Relaxed structures from a DFT study of the aqueous cleavage of the Si-N bond of Si(NH2)3-NHSi(NH2)3 (a cluster model of silicon nitride) by HF2⁻; 3 further explicit waters

They can include metastable forms and fragments. Learned potentials proposed many of the starting structures.

The reactants' complex (2 F, 20 H, 7 N, 3 O and 2 Si atoms, charge -1, singlet), relaxed in B3LYP-D4 in a continuum of water:
34
pbc="F F F"
N -3.064 -1.839 -2.133
Si -1.966 -0.682 -1.496
N -2.523 0.885 -0.989
N -0.868 -0.331 -2.767
N -1.351 -1.417 -0.042
Si -0.174 -0.891 1.077
N 1.384 -0.707 0.129
N -0.01 -2.052 2.298
N -0.316 0.665 1.773
F 1.483 1.26 -1.691
F 3.552 0.018 1.516
O -0.368 2.734 -0.571
O 3.668 1.954 -0.308
O 2.061 0.975 3.443
H -3.744 -2.28 -1.517
H -3.476 -1.675 -3.05
H -3.072 0.913 -0.13
H -3.003 1.438 -1.701
H -0.518 -1.112 -3.319
H -0.103 0.321 -2.569
H -1.539 -2.42 0.003
H 2.23 -0.484 0.729
H 1.6 -1.575 -0.372
H 0.629 -1.91 3.077
H -0.191 -3.039 2.133
H -0.231 1.47 1.144
H -1.119 0.809 2.386
H 2.697 0.627 2.762
H -1.144 2.135 -0.703
H 0.372 2.235 -1.009
H 2.874 1.741 -0.856
H 3.669 1.254 0.393
H 1.361 0.054 -0.608
H 1.2 0.927 2.97

The products' complex (2 F, 20 H, 7 N, 3 O and 2 Si atoms, charge -1, singlet), relaxed in B3LYP-D4 in a continuum of water:
34
pbc="F F F"
N 2.209 1.119 -1.71
Si 1.394 -0.323 -2.167
N 1.28 -1.657 -1.061
N -0.255 0.197 -2.319
N 2.258 -0.953 -3.516
Si -0.05 1.229 1.731
N -1.381 0.621 0.44
N -1.299 1.367 2.952
N 0.435 2.492 0.645
F 1.17 1.69 2.873
F -2.415 -1.907 0.964
O -2.071 -1.365 3.504
O -1.244 -3.025 -1.097
O 0.647 -0.305 1.563
H 1.793 1.657 -0.944
H 3.223 1.103 -1.626
H 2.086 -2.281 -1.027
H 1.056 -1.36 -0.104
H -0.431 1.046 -2.854
H -0.943 -0.51 -2.576
H 2.045 -1.89 -3.851
H -2.162 1.276 0.34
H -0.972 0.512 -0.51
H -2.242 1.619 2.66
H -1.059 1.896 3.788
H -0.173 2.808 -0.106
H 0.992 3.262 1.006
H -1.79 -0.306 0.685
H -1.763 -0.43 3.422
H -2.214 -1.634 2.556
H -1.681 -2.606 -0.307
H 2.468 -0.34 -4.302
H 1.446 -0.407 2.098
H -0.356 -2.594 -1.151

An intermediate (2 F, 20 H, 7 N, 3 O and 2 Si atoms, charge -1, singlet), relaxed in B3LYP-D4 in a continuum of water:
34
pbc="F F F"
N 1.676 0.398 2.392
Si 0.05 0.208 1.808
N -0.391 -1.363 2.358
N -1.236 1.198 2.412
N 0.163 0.555 0.131
Si -0.938 0.966 -1.163
N -1.728 2.502 -1.163
N -2.481 0.232 -0.109
N -1.242 -0.287 -2.358
F 0.368 1.591 -2.141
F 2.623 -1.964 -1.239
O 3.241 -1.765 1.291
O 2.828 0.324 -2.461
O 0.107 -2.66 -1.506
H 2.173 1.245 2.119
H 1.823 0.239 3.389
H 0.242 -2.14 2.179
H -1.356 -1.672 2.265
H -1.222 2.193 2.193
H -1.545 1.061 3.373
H 1.127 0.534 -0.198
H -1.375 3.272 -1.724
H -2.675 2.669 -0.839
H -2.476 0.618 0.849
H -2.427 -0.786 -0.014
H -2.191 -0.644 -2.463
H -0.857 -0.113 -3.285
H -3.39 0.439 -0.533
H 2.708 -1.013 1.646
H 2.995 -1.827 0.328
H 2.733 -0.549 -1.988
H 1.961 0.762 -2.365
H -0.35 -1.826 -1.786
H 1.059 -2.399 -1.397

An intermediate (2 F, 20 H, 7 N, 3 O and 2 Si atoms, charge -1, singlet), relaxed in B3LYP-D4 in a continuum of water:
34
pbc="F F F"
N 1.39 -1.123 2.168
Si 0.379 0.135 1.628
N -1.088 0.011 2.479
N 1.063 1.716 1.708
N 0.195 -0.167 -0.137
Si -0.881 0.92 -1.179
N -1.598 2.24 -0.344
N -2.389 -0.237 -0.612
N -1.106 0.367 -2.785
F 0.467 1.869 -1.628
F 2.692 -0.632 -1.161
O -0.918 -2.604 -0.623
O 3.526 1.466 0.161
O 1.476 -2.915 -1.804
H 2.243 -1.361 1.666
H 1.482 -1.314 3.163
H -1.567 -0.876 2.614
H -1.716 0.804 2.579
H 0.524 2.464 1.268
H 1.367 2.029 2.63
H 1.152 -0.217 -0.565
H -1.237 3.182 -0.457
H -2.543 2.235 0.024
H -2.67 -0.069 0.357
H -2.078 -1.239 -0.659
H -0.492 0.655 -3.54
H -1.817 -0.29 -3.089
H -3.226 -0.121 -1.19
H -0.978 -3.154 0.171
H -0.178 -1.167 -0.246
H 3.269 0.668 -0.375
H 2.724 1.633 0.71
H 0.581 -2.832 -1.358
H 1.951 -2.077 -1.576

An intermediate (2 F, 20 H, 7 N, 3 O and 2 Si atoms, charge -1, singlet), relaxed in B3LYP-D4 in a continuum of water:
34
pbc="F F F"
N -0.107 -0.462 -3.129
Si 0.145 -1.208 -1.623
N 1.839 -1.455 -1.505
N -0.998 -2.482 -1.536
N -0.207 -0.245 -0.156
Si 0.201 1.743 0.115
N -0.281 1.488 1.795
N -1.053 2.103 -1.028
N 1.875 1.452 -0.297
F 0.485 3.424 0.4
F 0.691 -1.43 2.179
O 2.95 -0.113 1.862
O -1.881 -1.92 2.429
O -2.91 0.705 1.919
H -1.033 -0.388 -3.539
H 0.526 0.248 -3.488
H 2.254 -1.732 -0.616
H 2.322 -1.912 -2.275
H -1.029 -3.186 -2.271
H -1.233 -2.896 -0.636
H 0.214 -0.733 0.666
H 0.063 0.628 2.229
H -0.062 2.269 2.412
H -3.278 0.815 1.029
H -1.317 1.436 -1.747
H 2.428 2.277 -0.521
H 2.103 0.692 -0.94
H -1.115 3.053 -1.384
H 2.135 -0.652 2.035
H -1.213 -0.301 0.029
H -2.29 -1.052 2.229
H -0.904 -1.753 2.357
H 2.653 0.506 1.149
H -1.975 1.08 1.857
